Relaxed structures: Cmcm Ta3N5(110) on Cm AlGa3N4(010) [wurtzite (11-20)]

1 cell of Ta3N5(110) on 1 of AlGa3N4(010), with [1-10] along [001]; the film is strained by +0.0% and +0.0% in the plane and +0.1% along its normal. The learned potential PET-MAD placed the film on the substrate, for up to three pairs of terminations. DFT then relaxed up to 6 Å on each side of the interface, with the rest of the substrate held and the rest of the film rigid, and the same atoms of each slab alone.

The interface (12 Al, 36 Ga, 118 N and 42 Ta atoms), relaxed in r2SCAN+rVV10:
208
Lattice="5.4754 0 0 0.0009 10.2742 0 0 0 56" pbc="T T F"
N 0.877 0.645 6.606
N 0.904 5.853 6.648
N 2.756 3.216 6.714
N 2.712 8.364 6.661
Ga 1.083 2.449 6.87
Ga 2.538 5.029 6.855
Al 1.093 7.612 6.889
Ga 2.558 10.172 6.858
Ga 5.45 0.002 8.174
N 3.646 0.691 8.214
Al 3.665 2.589 8.207
N 5.436 3.203 8.224
Ga 5.462 5.155 8.175
N 3.65 5.781 8.216
Ga 3.67 7.72 8.185
N 0.036 8.324 8.239
Ga 2.737 0.014 9.831
N 0.9 0.633 9.795
Ga 0.919 2.582 9.832
N 2.783 3.173 9.813
Ga 2.731 5.136 9.825
N 0.909 5.814 9.8
Al 0.922 7.716 9.831
N 2.714 8.336 9.807
N 3.658 0.689 11.388
Al 3.653 2.587 11.388
N 5.441 3.205 11.388
Ga 0.01 5.158 11.388
N 3.652 5.774 11.388
Ga 3.652 7.718 11.388
N 0.042 8.312 11.388
Ga 0.001 10.273 11.388
Ga 2.747 0.021 12.969
N 0.914 0.637 12.969
Ga 0.914 2.581 12.969
N 2.779 3.175 12.969
Ga 2.738 5.136 12.969
N 0.921 5.827 12.969
Al 0.916 7.724 12.969
N 2.704 8.342 12.969
N 3.658 0.689 14.55
Al 3.653 2.587 14.55
N 5.441 3.205 14.55
Ga 0.01 5.158 14.55
N 3.652 5.774 14.55
Ga 3.652 7.718 14.55
N 0.042 8.312 14.55
Ga 0.001 10.273 14.55
Ga 2.747 0.021 16.131
N 0.914 0.637 16.131
Ga 0.914 2.581 16.131
N 2.779 3.175 16.131
Ga 2.738 5.136 16.131
N 0.921 5.827 16.131
Al 0.916 7.724 16.131
N 2.704 8.342 16.131
N 3.658 0.689 17.711
Al 3.653 2.587 17.711
N 5.441 3.205 17.711
Ga 0.01 5.158 17.711
N 3.652 5.774 17.711
Ga 3.652 7.718 17.711
N 0.042 8.312 17.711
Ga 0.001 10.273 17.711
Ga 2.743 0.019 19.297
N 0.912 0.639 19.285
Ga 0.909 2.584 19.286
N 2.763 3.183 19.259
Ga 2.735 5.142 19.282
N 0.921 5.828 19.282
Al 0.928 7.724 19.296
N 2.724 8.343 19.329
Al 3.635 2.575 20.821
N 5.413 3.203 20.832
Ga 5.472 5.146 20.847
Ga 5.471 0.012 20.861
N 3.639 0.664 20.893
N 3.654 5.807 20.852
Ga 3.697 7.739 20.916
N 0.085 8.329 20.889
N 2.702 3.195 22.311
N 0.884 0.657 22.443
Ga 2.705 5.117 22.377
N 0.916 5.848 22.403
Ga 2.715 0.059 22.517
Ga 0.864 2.61 22.476
Al 0.99 7.727 22.463
N 2.798 8.341 22.635
Ga 5.339 0.025 23.936
Al 3.646 2.751 23.857
N 3.582 0.866 24.047
N 5.383 3.26 23.968
Ga 0.022 5.117 23.964
N 3.587 5.602 24.008
N 0.146 8.358 24.011
Ga 3.931 7.494 24.07
N 2.447 3.143 25.339
N 0.919 6.247 25.446
N 0.932 0.003 25.542
Ta 1.659 8.291 25.783
Ta 2.626 5.001 25.892
Ta 2.613 1.177 25.963
N 3.449 7.103 26.143
N 3.383 9.588 26.402
N 4.299 1.81 26.897
N 4.285 4.547 26.895
Ta 5.052 6.322 26.993
Ta 5.036 0.025 27.074
Ta 0.271 3.155 27.413
N 0.698 8.263 27.391
N 1.434 4.855 27.641
N 1.433 1.49 27.678
N 5.037 6.508 29.046
N 5.063 10.084 29.079
N 0.179 3.174 29.319
Ta 0.615 8.285 29.473
Ta 1.253 5.139 29.637
Ta 1.261 1.184 29.662
N 2.076 6.962 29.974
N 2.084 9.636 29.967
N 2.96 1.806 30.368
N 2.956 4.519 30.353
Ta 3.794 6.355 30.658
Ta 3.798 10.24 30.658
Ta 4.4 3.162 30.887
N 4.791 8.298 31.034
N 5.468 1.356 31.292
N 5.472 4.965 31.292
N 3.668 6.493 32.683
N 3.663 10.102 32.681
N 4.346 3.161 32.94
Ta 4.736 8.299 33.087
Ta 5.342 1.217 33.318
Ta 5.339 5.106 33.314
N 0.695 6.949 33.627
N 0.693 9.649 33.632
N 1.598 1.811 33.972
N 1.595 4.511 33.972
Ta 2.423 6.355 34.286
Ta 2.427 10.24 34.286
Ta 3.029 3.162 34.515
N 3.42 8.298 34.663
N 4.097 1.356 34.92
N 4.101 4.965 34.92
N 2.297 6.493 36.312
N 2.292 10.102 36.309
N 2.975 3.161 36.568
Ta 3.365 8.299 36.715
Ta 3.971 1.217 36.946
Ta 3.968 5.106 36.942
N 4.799 6.949 37.255
N 4.797 9.649 37.26
N 0.227 1.811 37.6
N 0.224 4.511 37.6
Ta 1.052 6.355 37.915
Ta 1.056 10.24 37.914
Ta 1.658 3.162 38.143
N 2.049 8.298 38.291
N 2.726 1.356 38.548
N 2.73 4.965 38.548
N 0.926 6.493 39.94
N 0.921 10.102 39.937
N 1.604 3.161 40.196
Ta 1.994 8.299 40.343
Ta 2.6 1.217 40.574
Ta 2.597 5.106 40.571
N 3.428 6.949 40.884
N 3.426 9.649 40.888
N 4.331 1.811 41.228
N 4.328 4.511 41.229
Ta 5.157 6.355 41.543
Ta 5.16 10.24 41.542
Ta 0.287 3.162 41.772
N 0.678 8.298 41.919
N 1.355 1.356 42.176
N 1.359 4.965 42.176
N 5.031 6.493 43.568
N 5.026 10.102 43.565
N 0.233 3.161 43.824
Ta 0.623 8.299 43.972
Ta 1.229 1.217 44.202
Ta 1.226 5.106 44.199
N 2.057 6.949 44.512
N 2.055 9.649 44.517
N 2.967 1.819 44.782
N 2.964 4.502 44.781
Ta 3.793 6.336 45.132
Ta 3.797 10.255 45.133
Ta 4.406 3.161 45.364
N 4.794 8.3 45.567
N 5.446 1.356 45.821
N 5.448 4.968 45.821
N 3.52 6.481 47.125
N 3.522 10.115 47.127
N 4.202 3.162 47.389
Ta 4.717 8.299 47.659
Ta 5.291 1.214 47.937
Ta 5.29 5.108 47.935
N 0.585 6.941 48.211
N 0.583 9.658 48.219
N 1.464 1.855 48.569
N 1.459 4.466 48.579
Ta 2.52 6.373 48.692
Ta 2.522 10.231 48.694
Ta 3.026 3.162 48.88
N 3.162 8.299 49.111
N 3.869 1.359 49.416
N 3.864 4.967 49.412

The strained slab of Cmcm Ta3N5(110) alone (70 N and 42 Ta atoms), relaxed in r2SCAN+rVV10:
112
Lattice="5.4754 0 0 0.0009 10.2742 0 0 0 38.4" pbc="T T F"
N 1.141 6.501 7.207
N 1.142 10.104 7.207
N 1.821 3.165 7.548
Ta 1.972 8.303 7.742
Ta 2.499 1.228 7.936
Ta 2.499 5.104 7.934
N 3.534 6.989 8.103
N 3.534 9.616 8.103
N 4.435 1.807 8.409
N 4.435 4.524 8.408
Ta 5.193 6.34 8.71
Ta 5.193 10.265 8.71
Ta 0.309 3.166 8.974
N 0.823 8.302 9.245
N 1.492 1.326 9.501
N 1.492 5.005 9.5
N 5.049 6.494 10.8
N 5.05 10.112 10.799
N 0.248 3.166 11.056
Ta 0.629 8.303 11.257
Ta 1.239 1.203 11.503
Ta 1.237 5.129 11.501
N 2.064 6.962 11.822
N 2.065 9.645 11.821
N 2.973 1.816 12.136
N 2.973 4.516 12.136
Ta 3.798 6.36 12.426
Ta 3.802 10.245 12.425
Ta 4.404 3.167 12.655
N 4.795 8.303 12.802
N 5.473 1.361 13.059
N 0.001 4.97 13.059
N 3.668 10.107 14.448
N 3.673 6.498 14.451
N 4.35 3.166 14.707
Ta 4.74 8.304 14.855
Ta 5.347 1.222 15.085
Ta 5.343 5.11 15.082
N 0.699 6.954 15.395
N 0.697 9.653 15.4
N 1.602 1.816 15.74
N 1.599 4.516 15.74
Ta 2.428 6.36 16.054
Ta 2.431 10.245 16.053
Ta 3.034 3.167 16.283
N 3.424 8.303 16.43
N 4.102 1.361 16.688
N 4.106 4.97 16.688
N 2.302 6.498 18.079
N 2.297 10.107 18.077
N 2.979 3.166 18.335
Ta 3.369 8.304 18.483
Ta 3.976 1.222 18.714
Ta 3.972 5.11 18.71
N 4.803 6.954 19.023
N 4.802 9.653 19.028
N 0.231 1.816 19.368
N 0.228 4.516 19.368
Ta 1.056 6.36 19.682
Ta 1.06 10.245 19.682
Ta 1.662 3.167 19.911
N 2.053 8.303 20.058
N 2.731 1.361 20.316
N 2.735 4.97 20.316
N 0.931 6.498 21.707
N 0.926 10.107 21.705
N 1.608 3.166 21.964
Ta 1.998 8.304 22.111
Ta 2.604 1.222 22.342
Ta 2.601 5.11 22.338
N 3.432 6.954 22.651
N 3.43 9.653 22.656
N 4.335 1.816 22.996
N 4.333 4.516 22.996
Ta 5.161 6.36 23.311
Ta 5.165 10.245 23.31
Ta 0.291 3.167 23.539
N 0.682 8.303 23.687
N 1.359 1.361 23.944
N 1.363 4.97 23.944
N 5.035 6.498 25.336
N 5.03 10.107 25.333
N 0.237 3.166 25.592
Ta 0.627 8.304 25.739
Ta 1.233 1.222 25.97
Ta 1.23 5.11 25.966
N 2.061 6.954 26.28
N 2.059 9.653 26.284
N 2.971 1.824 26.549
N 2.969 4.506 26.549
Ta 3.798 6.341 26.9
Ta 3.801 10.26 26.9
Ta 4.41 3.166 27.132
N 4.798 8.305 27.335
N 5.451 1.36 27.588
N 5.452 4.972 27.589
N 3.524 6.486 28.892
N 3.526 10.12 28.895
N 4.206 3.167 29.157
Ta 4.721 8.303 29.427
Ta 5.295 1.219 29.704
Ta 5.295 5.113 29.703
N 0.589 6.946 29.979
N 0.588 9.662 29.986
N 1.468 1.859 30.337
N 1.463 4.471 30.346
Ta 2.524 6.378 30.46
Ta 2.527 10.236 30.462
Ta 3.03 3.167 30.647
N 3.166 8.303 30.879
N 3.874 1.363 31.184
N 3.868 4.972 31.18
